Relaxed structures: P63mc ZnO(10-10) on P-31m CaSb2O6(10-11)

4 cells of ZnO(10-10) on 2 of CaSb2O6(10-11), with [0001] along [1-210]; the film is strained by +4.5% and +1.0% in the plane and −3.3% along its normal. The learned potential PET-MAD placed the film on the substrate, for up to three pairs of terminations. DFT then relaxed up to 6 Å on each side of the interface, with the rest of the substrate held and the rest of the film rigid, and the same atoms of each slab alone.

The interface (12 Ca, 136 O, 24 Sb and 64 Zn atoms), relaxed in r2SCAN+rVV10:
236
Lattice="5.2529 0 0 0 13.5038 0 0 0 53.76" pbc="T T F"
O 3.698 1.977 6.727
O 1.072 8.729 6.727
O 1.981 5.963 6.866
O 4.607 12.715 6.866
Sb 5.184 0.883 7.454
O 0.947 2.647 7.483
Sb 2.557 7.635 7.454
O 3.573 9.399 7.483
Ca 0.154 4.924 7.858
Ca 2.78 11.676 7.858
O 1.723 0.292 8.093
O 4.349 7.044 8.093
Sb 2.632 2.077 8.369
Sb 0.006 8.829 8.369
O 3.327 3.91 8.794
O 0.701 10.662 8.794
O 4.249 1.152 9.158
O 1.623 7.904 9.158
O 0.967 5.018 10.041
O 3.593 11.77 10.041
O 1.895 2.295 10.224
O 4.522 9.047 10.224
Sb 2.631 4.1 10.652
Sb 0.005 10.852 10.652
O 3.588 5.831 10.939
O 0.962 12.583 10.939
Ca 0.007 1.252 11.258
Ca 2.633 8.004 11.258
O 4.285 3.405 11.519
O 1.659 10.157 11.519
Sb 0 5.131 11.785
Sb 2.626 11.883 11.785
O 3.32 0.207 12.17
O 0.694 6.959 12.17
O 1.66 4.218 12.404
O 4.287 10.97 12.404
O 0.966 1.334 13.407
O 3.593 8.086 13.407
O 4.559 5.346 13.641
O 1.933 12.098 13.641
Sb 2.626 0.422 14.026
Sb 0 7.174 14.026
O 3.593 2.144 14.295
O 0.966 8.896 14.295
Ca 2.626 4.309 14.586
Ca 0 11.061 14.586
O 1.66 6.474 14.877
O 4.287 13.225 14.877
Sb 0 1.444 15.147
Sb 2.626 8.196 15.147
O 0.694 3.272 15.532
O 3.32 10.024 15.532
O 1.66 0.531 15.766
O 4.287 7.283 15.766
O 3.593 4.399 16.769
O 0.966 11.151 16.769
O 4.559 1.659 17.002
O 1.933 8.411 17.002
Sb 0 3.487 17.388
Sb 2.626 10.239 17.388
O 0.966 5.209 17.657
O 3.593 11.961 17.657
Ca 2.626 0.622 17.948
Ca 0 7.374 17.948
O 1.66 2.787 18.239
O 4.287 9.539 18.239
Sb 2.626 4.509 18.508
Sb 0 11.261 18.508
O 3.32 6.337 18.894
O 0.694 13.089 18.894
O 4.287 3.596 19.127
O 1.66 10.348 19.127
O 3.593 0.712 20.13
O 0.966 7.464 20.13
O 1.933 4.724 20.364
O 4.559 11.476 20.364
Sb 2.601 6.547 20.735
Sb 0.026 13.303 20.76
O 1.018 1.523 21.041
O 3.538 8.265 20.985
Ca 0.104 3.691 21.344
Ca 2.536 10.434 21.325
O 4.253 5.839 21.59
O 1.683 12.612 21.63
Sb 2.689 0.82 21.873
Sb 5.189 7.576 21.851
O 3.481 2.657 22.219
O 0.455 9.423 22.288
O 1.588 6.658 22.466
O 4.346 13.41 22.494
O 1.27 3.796 23.575
O 3.168 10.444 23.562
O 2.135 1.08 23.733
O 4.35 7.699 23.681
Sb 2.953 2.866 24.102
Sb 4.844 9.566 24.112
O 0.495 11.277 24.45
O 3.891 4.558 24.606
Ca 2.417 6.685 24.575
Ca 0.416 0.021 24.79
O 4.617 2.11 24.909
O 1.257 8.854 24.95
Sb 0.357 3.814 25.37
Sb 2.13 10.612 25.35
O 2.653 12.429 25.71
O 3.77 9.561 25.843
O 2.062 2.786 25.867
O 1.115 5.462 25.878
O 0.294 0.083 27.171
O 1.01 10.418 27.175
Zn 3.592 13.435 27.249
O 5.233 3.463 27.316
Zn 3.264 3.365 27.437
Zn 4.222 10.22 27.631
O 0.398 7.164 27.777
Zn 3.832 6.895 27.923
Zn 0.883 1.729 28.03
Zn 1.025 5.366 27.981
Zn 1.273 12.138 28.129
O 2.904 1.583 28.192
O 3.01 5.175 28.199
Zn 1.298 8.737 28.265
O 3.287 11.801 28.308
O 3.237 8.662 28.382
O 0.452 1.841 29.986
Zn 3.717 1.788 29.998
O 0.499 5.19 30.001
O 0.61 12.019 30.008
Zn 3.773 5.135 30.084
Zn 3.875 12.001 30.137
Zn 3.876 8.612 30.245
O 0.592 8.693 30.167
Zn 1.119 3.519 30.846
Zn 1.149 6.89 30.839
O 3.147 0.145 30.912
Zn 1.165 0.211 30.882
O 3.12 3.468 30.872
O 3.163 6.865 30.872
O 3.204 10.321 30.926
Zn 1.236 10.375 30.923
O 0.558 0.165 32.773
Zn 3.818 0.161 32.751
O 0.558 3.541 32.773
Zn 3.818 3.537 32.751
O 0.558 6.917 32.773
Zn 3.818 6.913 32.751
O 0.558 10.293 32.773
Zn 3.818 10.289 32.751
Zn 1.191 1.851 33.602
O 3.184 1.852 33.581
Zn 1.191 5.226 33.602
O 3.184 5.228 33.581
Zn 1.191 8.602 33.602
O 3.184 8.604 33.581
Zn 1.191 11.978 33.602
O 3.184 11.98 33.581
Zn 3.818 1.849 35.458
O 0.558 1.853 35.479
O 0.558 5.229 35.479
Zn 3.818 5.225 35.458
O 0.558 8.605 35.479
Zn 3.818 8.601 35.458
O 0.558 11.981 35.479
Zn 3.818 11.977 35.458
Zn 1.191 0.163 36.309
O 3.184 0.164 36.287
Zn 1.191 3.538 36.309
O 3.184 3.54 36.287
Zn 1.191 6.914 36.309
O 3.184 6.916 36.287
Zn 1.191 10.29 36.309
O 3.184 10.292 36.287
O 0.558 0.165 38.186
Zn 3.818 0.161 38.164
O 0.558 3.541 38.186
Zn 3.818 3.537 38.164
O 0.558 6.917 38.186
Zn 3.818 6.913 38.164
O 0.558 10.293 38.186
Zn 3.818 10.289 38.164
Zn 1.191 1.851 39.015
O 3.184 1.852 38.994
Zn 1.191 5.226 39.015
O 3.184 5.228 38.994
Zn 1.191 8.602 39.015
O 3.184 8.604 38.994
Zn 1.191 11.978 39.015
O 3.184 11.98 38.994
Zn 3.818 1.849 40.87
O 0.558 1.853 40.892
O 0.558 5.229 40.892
Zn 3.818 5.225 40.87
O 0.558 8.605 40.892
Zn 3.818 8.601 40.87
O 0.558 11.981 40.892
Zn 3.818 11.977 40.87
Zn 1.191 0.163 41.721
O 3.184 0.164 41.7
Zn 1.191 3.538 41.721
O 3.184 3.54 41.7
Zn 1.191 6.914 41.721
O 3.184 6.916 41.7
Zn 1.191 10.29 41.721
O 3.184 10.292 41.7
O 0.545 0.167 43.595
Zn 3.8 0.164 43.594
O 0.545 3.543 43.595
Zn 3.8 3.54 43.594
O 0.545 6.919 43.595
Zn 3.8 6.916 43.594
O 0.545 10.295 43.595
Zn 3.8 10.292 43.594
Zn 1.206 1.855 44.358
O 3.18 1.853 44.391
Zn 1.206 5.231 44.358
O 3.18 5.229 44.391
Zn 1.206 8.607 44.358
O 3.18 8.605 44.391
Zn 1.206 11.983 44.358
O 3.18 11.981 44.391
O 0.552 1.857 46.288
O 0.552 5.232 46.288
O 0.552 8.608 46.288
O 0.552 11.984 46.288
Zn 3.81 1.855 46.362
Zn 3.81 5.231 46.362
Zn 3.81 8.607 46.362
Zn 3.81 11.983 46.362
Zn 1.345 0.168 46.773
Zn 1.345 3.544 46.773
Zn 1.345 6.92 46.773
Zn 1.345 10.296 46.773
O 3.186 0.167 47.023
O 3.186 3.543 47.023
O 3.186 6.919 47.023
O 3.186 10.295 47.023

The strained slab of P63mc ZnO(10-10) alone (64 O and 64 Zn atoms), relaxed in r2SCAN+rVV10:
128
Lattice="5.2529 0 0 0 13.5038 0 0 0 33.6" pbc="T T F"
O 0.569 0.177 7.014
O 0.57 3.553 7.015
O 0.568 6.93 7.014
O 0.569 10.305 7.014
Zn 3.98 0.176 7.261
Zn 3.979 3.552 7.262
Zn 3.979 6.929 7.262
Zn 3.98 10.304 7.262
Zn 1.192 1.864 7.674
O 3.188 1.865 7.747
Zn 1.191 5.242 7.674
O 3.186 5.241 7.747
Zn 1.192 8.617 7.674
O 3.186 8.618 7.747
Zn 1.192 11.994 7.674
O 3.186 11.993 7.747
O 0.561 1.862 9.645
O 0.561 5.237 9.643
O 0.561 8.614 9.645
O 0.561 11.99 9.644
Zn 3.839 1.862 9.677
Zn 3.839 5.238 9.677
Zn 3.839 8.614 9.677
Zn 3.839 11.99 9.677
Zn 1.181 0.173 10.441
O 3.181 0.174 10.441
Zn 1.181 3.549 10.441
O 3.181 3.55 10.441
Zn 1.181 6.925 10.441
O 3.181 6.926 10.441
Zn 1.181 10.301 10.441
O 3.181 10.302 10.441
O 0.564 0.172 12.336
Zn 3.824 0.168 12.314
O 0.564 3.548 12.336
Zn 3.824 3.544 12.314
O 0.564 6.924 12.336
Zn 3.824 6.92 12.314
O 0.564 10.3 12.336
Zn 3.824 10.296 12.314
O 3.19 1.859 13.143
O 3.19 5.235 13.143
O 3.19 8.611 13.143
O 3.19 11.987 13.143
Zn 1.198 1.858 13.165
Zn 1.198 5.234 13.165
Zn 1.198 8.61 13.165
Zn 1.198 11.986 13.165
O 0.564 1.86 15.042
Zn 3.824 1.856 15.02
O 0.564 5.236 15.042
Zn 3.824 5.232 15.02
O 0.564 8.612 15.042
Zn 3.824 8.608 15.02
O 0.564 11.988 15.042
Zn 3.824 11.984 15.02
O 3.19 0.171 15.85
O 3.19 3.547 15.85
O 3.19 6.923 15.85
O 3.19 10.299 15.85
Zn 1.198 0.17 15.871
Zn 1.198 3.546 15.871
Zn 1.198 6.922 15.871
Zn 1.198 10.298 15.871
O 0.564 0.172 17.748
Zn 3.824 0.168 17.727
O 0.564 3.548 17.748
Zn 3.824 3.544 17.727
O 0.564 6.924 17.748
Zn 3.824 6.92 17.727
O 0.564 10.3 17.748
Zn 3.824 10.296 17.727
Zn 1.198 1.858 18.578
O 3.19 1.859 18.556
Zn 1.198 5.234 18.578
O 3.19 5.235 18.556
Zn 1.198 8.61 18.578
O 3.19 8.611 18.556
Zn 1.198 11.986 18.578
O 3.19 11.987 18.556
Zn 3.824 1.856 20.433
Zn 3.824 5.232 20.433
Zn 3.824 8.608 20.433
Zn 3.824 11.984 20.433
O 0.564 1.86 20.455
O 0.564 5.236 20.455
O 0.564 8.612 20.455
O 0.564 11.988 20.455
Zn 1.198 0.17 21.284
O 3.19 0.171 21.263
Zn 1.198 3.546 21.284
O 3.19 3.547 21.263
Zn 1.198 6.922 21.284
O 3.19 6.923 21.263
Zn 1.198 10.298 21.284
O 3.19 10.299 21.263
O 0.552 0.174 23.158
Zn 3.807 0.171 23.157
Zn 3.807 3.547 23.157
O 0.552 3.55 23.158
O 0.552 6.926 23.158
Zn 3.807 6.923 23.157
O 0.552 10.302 23.158
Zn 3.807 10.299 23.157
Zn 1.212 1.862 23.921
Zn 1.212 5.238 23.921
Zn 1.212 8.614 23.921
Zn 1.212 11.99 23.921
O 3.186 1.86 23.953
O 3.186 5.236 23.953
O 3.186 8.612 23.953
O 3.186 11.988 23.953
O 0.558 1.864 25.851
Zn 3.817 1.862 25.924
O 0.558 5.24 25.851
Zn 3.817 5.238 25.924
O 0.558 8.616 25.851
Zn 3.817 8.614 25.924
O 0.558 11.992 25.851
Zn 3.817 11.99 25.924
Zn 1.351 0.176 26.336
Zn 1.351 3.551 26.336
Zn 1.351 6.928 26.336
Zn 1.351 10.303 26.336
O 3.193 0.175 26.586
O 3.193 3.551 26.586
O 3.193 6.926 26.586
O 3.193 10.303 26.586
